Relaxed surfaces of LaVO3 (Pnma)

Miller indices refer to the conventional cell with roughly a = 5.6 Å, b = 7.8 Å, c = 5.5 Å. A slab's termination, or an adsorbate's site, needn't be the most stable one. Unless it was free, the lattice is the bulk crystal's, which may come from another functional.

A (100) slab with CO added as an adsorbate (1 C, 8 La, 25 O and 8 V atoms), relaxed in r2SCAN+U with the first 12 atoms held:
42
Lattice="5.5579 0 0 -0.0277 7.9439 0 0 0 26.2966" pbc="T T F"
O 1.008 4.062 6.82
O 1.006 7.829 6.821
La 0.118 1.995 7.663
O 3.108 5.959 7.652
V 2.638 4.048 7.751
V 2.606 7.871 7.752
O 2.503 1.972 7.853
La -0.002 5.933 7.918
O 4.379 3.707 8.778
O 4.381 0.254 8.891
O 1.592 7.601 9.424
O 1.665 4.256 9.455
La 2.851 1.999 10.313
O 5.162 5.914 10.434
O 0.393 2.018 10.489
V 0.001 3.982 10.491
V 5.524 7.932 10.496
La 2.768 5.951 10.738
O 3.968 3.681 11.626
O 3.974 0.304 11.681
O 1.17 7.652 12.112
O 1.182 4.262 12.179
La -0.001 2.024 13.074
V 2.769 0.02 13.297
V 2.782 3.97 13.302
O 3.155 5.934 13.3
O 2.401 2.036 13.367
La 0.051 5.943 13.472
O 4.397 0.344 14.361
O 4.423 3.701 14.388
O 1.582 7.691 14.907
O 1.57 4.256 14.993
La 2.821 2.018 15.86
O 5.25 5.991 15.916
V 5.416 0.08 16.024
O 0.329 1.993 16.074
V 5.49 3.924 16.123
La 2.884 5.946 16.125
O 3.821 0.123 16.962
O 3.799 3.883 16.964
C 0.723 4.164 18.007
O 0.932 4.285 19.12

A (100) slab with H2O added as an adsorbate (2 H, 8 La, 25 O and 8 V atoms), relaxed in r2SCAN+U with the first 12 atoms held:
43
Lattice="5.5579 0 0 -0.0277 7.9439 0 0 0 26.2966" pbc="T T F"
O 1.008 4.062 6.82
O 1.006 7.829 6.821
La 0.118 1.995 7.663
O 3.108 5.959 7.652
V 2.638 4.048 7.751
V 2.606 7.871 7.752
O 2.503 1.972 7.853
La -0.002 5.933 7.918
O 4.379 3.707 8.778
O 4.381 0.254 8.891
O 1.592 7.601 9.424
O 1.665 4.256 9.455
La 2.854 2.004 10.314
O 5.163 5.916 10.441
O 0.404 2.015 10.482
V 0 3.977 10.496
V -0.022 7.934 10.496
La 2.767 5.946 10.736
O 3.966 3.675 11.617
O 4.019 0.32 11.721
O 1.202 7.655 12.096
O 1.174 4.257 12.188
La 0.001 1.989 13.089
V 2.805 0.03 13.301
V 2.782 3.98 13.299
O 3.174 5.94 13.257
O 2.392 2.043 13.381
La 0.042 5.954 13.454
O 4.438 3.689 14.341
O 4.33 0.38 14.493
O 1.576 7.69 14.84
O 1.625 4.285 15.028
La 2.814 2.063 15.867
O 5.207 5.974 15.866
V 5.429 3.926 16.032
V 0.104 0.035 16.055
O 0.426 2.031 16.075
La 2.852 5.973 16.178
O 3.807 3.88 17.006
O 4.051 0.222 17.183
O 1.394 7.481 17.553
H 4.104 0.303 18.137
H 0.98 7.371 18.412

A (100) slab with H2O added as an adsorbate (2 H, 8 La, 25 O and 8 V atoms), relaxed in r2SCAN+U with the first 12 atoms held:
43
Lattice="5.5579 0 0 -0.0277 7.9439 0 0 0 26.2966" pbc="T T F"
O 1.008 4.062 6.82
O 1.006 7.829 6.821
La 0.118 1.995 7.663
O 3.108 5.959 7.652
V 2.638 4.048 7.751
V 2.606 7.871 7.752
O 2.503 1.972 7.853
La -0.002 5.933 7.918
O 4.379 3.707 8.778
O 4.381 0.254 8.891
O 1.592 7.601 9.424
O 1.665 4.256 9.455
La 2.855 2.003 10.312
O 5.161 5.915 10.435
O 0.398 2.014 10.479
V 0 3.982 10.492
V 5.528 7.931 10.492
La 2.767 5.945 10.746
O 3.967 3.679 11.62
O 3.991 0.307 11.699
O 1.183 7.652 12.115
O 1.18 4.264 12.185
La 0.005 1.997 13.054
V 2.784 0.025 13.31
V 2.78 3.973 13.311
O 3.172 5.936 13.288
O 2.387 2.039 13.373
La 0.053 5.948 13.473
O 4.368 0.389 14.414
O 4.441 3.672 14.352
O 1.591 7.69 14.918
O 1.614 4.267 15.029
La 2.845 2.023 15.868
O 5.225 5.972 15.881
V 5.492 0.072 16.047
V 5.434 3.911 16.041
O 0.402 2.005 16.153
La 2.876 5.976 16.196
O 3.815 3.884 17.008
O 3.885 0.107 17.08
O 0.745 7.533 18.056
H 5.333 7.631 18.237
H 1.201 0.319 18.518

A (100) slab with H2O added as an adsorbate (2 H, 8 La, 25 O and 8 V atoms), relaxed in r2SCAN+U with the first 12 atoms held:
43
Lattice="5.5579 0 0 -0.0277 7.9439 0 0 0 26.2966" pbc="T T F"
O 1.008 4.062 6.82
O 1.006 7.829 6.821
La 0.118 1.995 7.663
O 3.108 5.959 7.652
V 2.638 4.048 7.751
V 2.606 7.871 7.752
O 2.503 1.972 7.853
La -0.002 5.933 7.918
O 4.379 3.707 8.778
O 4.381 0.254 8.891
O 1.592 7.601 9.424
O 1.665 4.256 9.455
La 2.848 2.001 10.314
O 5.166 5.916 10.44
O 0.396 2.019 10.482
V -0.004 3.978 10.495
V -0.024 7.936 10.493
La 2.768 5.949 10.732
O 3.952 3.68 11.609
O 4.009 0.324 11.713
O 1.189 7.664 12.098
O 1.164 4.254 12.191
La -0.002 1.989 13.088
V 2.798 0.03 13.298
V 2.775 3.984 13.295
O 3.162 5.942 13.25
O 2.394 2.044 13.377
La 0.034 5.952 13.45
O 4.44 3.698 14.331
O 4.333 0.369 14.483
O 1.577 7.691 14.848
O 1.626 4.288 15.031
La 2.809 2.062 15.858
O 5.203 5.975 15.87
V 5.427 3.925 16.021
V 0.096 0.028 16.051
O 0.411 2.031 16.065
La 2.845 5.975 16.198
O 3.801 3.879 16.991
O 4.034 0.227 17.173
O 1.374 7.481 17.57
H 4.073 0.332 18.126
H 0.914 7.325 18.398

A (100) slab (8 La, 24 O and 8 V atoms), relaxed in r2SCAN+U with the first 12 atoms held:
40
Lattice="5.5579 0 0 -0.0277 7.9439 0 0 0 26.2966" pbc="T T F"
O 1.008 4.062 6.82
O 1.006 7.829 6.821
La 0.118 1.995 7.663
O 3.108 5.959 7.652
V 2.638 4.048 7.751
V 2.606 7.871 7.752
O 2.503 1.972 7.853
La -0.002 5.933 7.918
O 4.379 3.707 8.778
O 4.381 0.254 8.891
O 1.592 7.601 9.424
O 1.665 4.256 9.455
La 2.851 1.999 10.311
O 5.16 5.915 10.431
O 0.392 2.018 10.487
V -0.002 3.985 10.491
V 5.524 7.93 10.493
La 2.767 5.949 10.746
O 3.959 3.682 11.616
O 3.978 0.304 11.686
O 1.174 7.651 12.112
O 1.178 4.272 12.184
La 0 2.01 13.053
V 2.773 0.024 13.307
V 2.777 3.969 13.307
O 3.16 5.938 13.311
O 2.393 2.038 13.368
La 0.06 5.953 13.489
O 4.444 3.699 14.345
O 4.397 0.355 14.376
O 1.577 7.699 14.91
O 1.596 4.248 15.019
La 2.791 2.017 15.879
O 5.268 5.981 15.947
V 5.413 0.085 16.046
V 5.417 3.907 16.05
O 0.344 1.997 16.148
La 2.885 5.955 16.138
O 3.813 0.12 16.977
O 3.786 3.888 16.981
